Relaxed structures: Cmme Pb2OClF(010) on P4/nmm SnO(001)

2 cells of Pb2OClF(010) on 5 of SnO(001), with [101] along [120]; the film is strained by +4.8% and +4.7% in the plane and −3.6% along its normal. The learned potential PET-MAD placed the film on the substrate, for up to three pairs of terminations. DFT then relaxed up to 6 Å on each side of the interface, with the rest of the substrate held and the rest of the film rigid, and the same atoms of each slab alone.

The interface (12 Cl, 12 F, 62 O, 24 Pb and 50 Sn atoms), relaxed in r2SCAN+rVV10:
160
Lattice="3.7972 7.5945 0 -7.5945 3.7972 0 0 0 56" pbc="T T F"
Sn -3.802 1.901 7.35
Sn -0.005 1.901 7.35
Sn -3.802 5.698 7.35
Sn -0.005 5.698 7.35
Sn -3.802 9.496 7.35
O -0.006 0.004 8.512
O -1.905 1.902 8.512
O -3.803 3.801 8.512
O -0.006 3.801 8.512
O -5.702 5.699 8.512
O -1.905 5.699 8.512
O 1.892 5.699 8.512
O -3.803 7.598 8.512
O -0.006 7.598 8.512
O -1.905 9.496 8.512
Sn -5.7 3.8 9.664
Sn -1.903 3.8 9.664
Sn 1.894 3.8 9.664
Sn -1.903 7.598 9.664
Sn 1.894 7.598 9.664
Sn -3.797 1.899 12.255
Sn 0 1.899 12.255
Sn -3.797 5.696 12.255
Sn 0 5.696 12.255
Sn -3.797 9.493 12.255
O 0 0 13.407
O -1.899 1.899 13.407
O -3.797 3.797 13.407
O 0 3.797 13.407
O -5.696 5.696 13.407
O -1.899 5.696 13.407
O 1.899 5.696 13.407
O -3.797 7.594 13.407
O 0 7.594 13.407
O -1.899 9.493 13.407
Sn -5.696 3.797 14.559
Sn -1.899 3.797 14.559
Sn 1.899 3.797 14.559
Sn -1.899 7.594 14.559
Sn 1.899 7.594 14.559
Sn -3.797 1.899 17.026
Sn 0 1.899 17.026
Sn -3.797 5.696 17.026
Sn 0 5.696 17.026
Sn -3.797 9.493 17.026
O 0 0 18.178
O -1.899 1.899 18.178
O -3.797 3.797 18.178
O 0 3.797 18.178
O -5.696 5.696 18.178
O -1.899 5.696 18.178
O 1.899 5.696 18.178
O -3.797 7.594 18.178
O 0 7.594 18.178
O -1.899 9.493 18.178
Sn -5.696 3.797 19.33
Sn -1.899 3.797 19.33
Sn 1.899 3.797 19.33
Sn -1.899 7.594 19.33
Sn 1.899 7.594 19.33
Sn -3.797 1.899 21.797
Sn 0 1.899 21.797
Sn -3.797 5.696 21.797
Sn 0 5.696 21.797
Sn -3.797 9.493 21.797
O 0 0 22.949
O -1.899 1.899 22.949
O -3.797 3.797 22.949
O 0 3.797 22.949
O -5.696 5.696 22.949
O -1.899 5.696 22.949
O 1.899 5.696 22.949
O -3.797 7.594 22.949
O 0 7.594 22.949
O -1.899 9.493 22.949
Sn -5.696 3.797 24.1
Sn -1.899 3.797 24.1
Sn 1.899 3.797 24.1
Sn -1.899 7.594 24.1
Sn 1.899 7.594 24.1
Sn -0.057 5.73 26.588
Sn -3.749 9.437 26.582
Sn -3.755 1.889 26.72
Sn 0.007 1.909 26.658
Sn -3.84 5.722 26.765
O 1.896 5.69 27.572
O -0.073 3.85 27.717
O -3.73 11.337 27.687
O 0.035 7.572 27.841
O -1.861 9.452 27.803
O -1.848 1.87 27.894
O -3.803 3.798 27.915
O -5.756 5.731 27.929
O -1.934 5.739 27.852
O -3.825 7.63 27.895
Sn 1.815 3.918 28.945
Sn 1.981 7.482 28.892
Sn -5.74 3.755 28.98
Sn -1.868 3.823 29
Sn -1.881 7.607 28.999
Cl -4.275 6.177 31.163
Cl 0.772 8.659 31.674
Pb 1.834 5.918 32.616
Pb 0.084 1.773 32.66
Pb -3.835 3.971 32.773
Pb -1.881 7.494 32.765
F 0.982 3.785 33.759
O 2.91 7.575 33.83
F -1.629 2.887 33.92
O -5.736 4.751 33.922
O 0.028 6.543 33.893
F -3.857 8.588 33.866
O -2.798 5.664 33.996
F -1.138 9.452 34.054
Pb 1.035 8.334 35.009
Pb -4.686 6.463 35.116
Pb -0.962 4.918 35.174
Pb -2.943 10.652 35.175
Cl 0.047 1.757 36.92
Cl -3.897 4.112 36.918
Cl 1.799 6.011 36.918
Cl -1.851 7.453 36.92
Pb -1.043 5.005 38.705
Pb -4.701 6.558 38.706
Pb 0.995 8.456 38.706
Pb -2.941 10.701 38.705
F -1.927 2.936 39.921
F 0.925 3.883 39.927
O -5.719 4.833 39.922
O -2.871 5.785 39.93
O -0.023 6.732 39.922
O 2.825 7.684 39.93
F -3.825 8.632 39.921
F -0.973 9.579 39.927
Pb 0.045 1.811 41.144
Pb -3.89 4.054 41.143
Pb 1.806 5.953 41.143
Pb -1.854 7.507 41.144
Cl -1.049 5.061 42.925
Cl -4.699 6.504 42.927
Cl 0.997 8.403 42.927
Cl -2.948 10.757 42.925
Pb 0.039 1.873 44.726
Pb -1.86 7.569 44.726
Pb -3.879 4.127 44.788
Pb 1.817 6.025 44.788
F -1.855 3.052 45.958
F 0.83 3.95 45.953
O -5.753 4.911 45.984
O -2.853 5.876 45.982
O -0.058 6.81 45.984
O 2.843 7.775 45.982
F -3.753 8.747 45.958
F -1.069 9.646 45.953
Pb -1.004 4.992 47.175
Pb -2.902 10.688 47.175
Pb -4.671 6.496 47.254
Pb 1.025 8.394 47.254
Cl -3.895 4.196 48.634
Cl 1.801 6.095 48.634

The strained slab of Cmme Pb2OClF(010) alone (12 Cl, 12 F, 12 O and 24 Pb atoms), relaxed in r2SCAN+rVV10:
60
Lattice="3.7972 7.5945 0 -7.5945 3.7972 0 0 0 30.72" pbc="T T F"
Cl -4.671 6.439 6.746
Cl 1.025 8.338 6.747
Pb 0.026 1.826 8.127
Pb -3.902 4.122 8.055
Pb 1.796 6.021 8.055
Pb -1.871 7.521 8.129
F -1.797 2.875 9.339
F 0.861 3.757 9.338
O -5.72 4.727 9.32
O -2.808 5.695 9.32
O -0.021 6.625 9.32
O 2.888 7.595 9.32
F -3.694 8.569 9.339
F -1.037 9.453 9.339
Pb -4.692 6.487 10.498
Pb 1.004 8.386 10.499
Pb -1.01 4.944 10.578
Pb -2.91 10.639 10.577
Cl 0.064 1.747 12.352
Cl -3.88 4.102 12.35
Cl 1.816 6 12.35
Cl -1.834 7.443 12.352
Pb -1.026 4.995 14.137
Pb -4.684 6.548 14.139
Pb 1.012 8.446 14.139
Pb -2.924 10.691 14.137
F -1.91 2.925 15.353
F 0.942 3.873 15.359
O -5.702 4.823 15.354
O -2.854 5.775 15.362
O -0.006 6.721 15.354
O 2.841 7.673 15.362
F -3.809 8.621 15.353
F -0.957 9.569 15.359
Pb 0.062 1.801 16.577
Pb -3.873 4.044 16.575
Pb 1.823 5.943 16.575
Pb -1.837 7.497 16.577
Cl -1.032 5.051 18.357
Cl -4.682 6.494 18.359
Cl 1.014 8.392 18.359
Cl -2.931 10.747 18.357
Pb 0.056 1.863 20.158
Pb -3.862 4.117 20.22
Pb 1.834 6.015 20.22
Pb -1.843 7.559 20.158
F -1.838 3.041 21.39
F 0.847 3.94 21.385
O -5.736 4.901 21.416
O -2.836 5.866 21.414
O -0.041 6.799 21.416
O 2.86 7.765 21.414
F -3.736 8.737 21.39
F -1.052 9.636 21.385
Pb -0.987 4.982 22.607
Pb -2.885 10.678 22.607
Pb -4.654 6.486 22.686
Pb 1.042 8.384 22.686
Cl -3.878 4.186 24.066
Cl 1.818 6.084 24.066
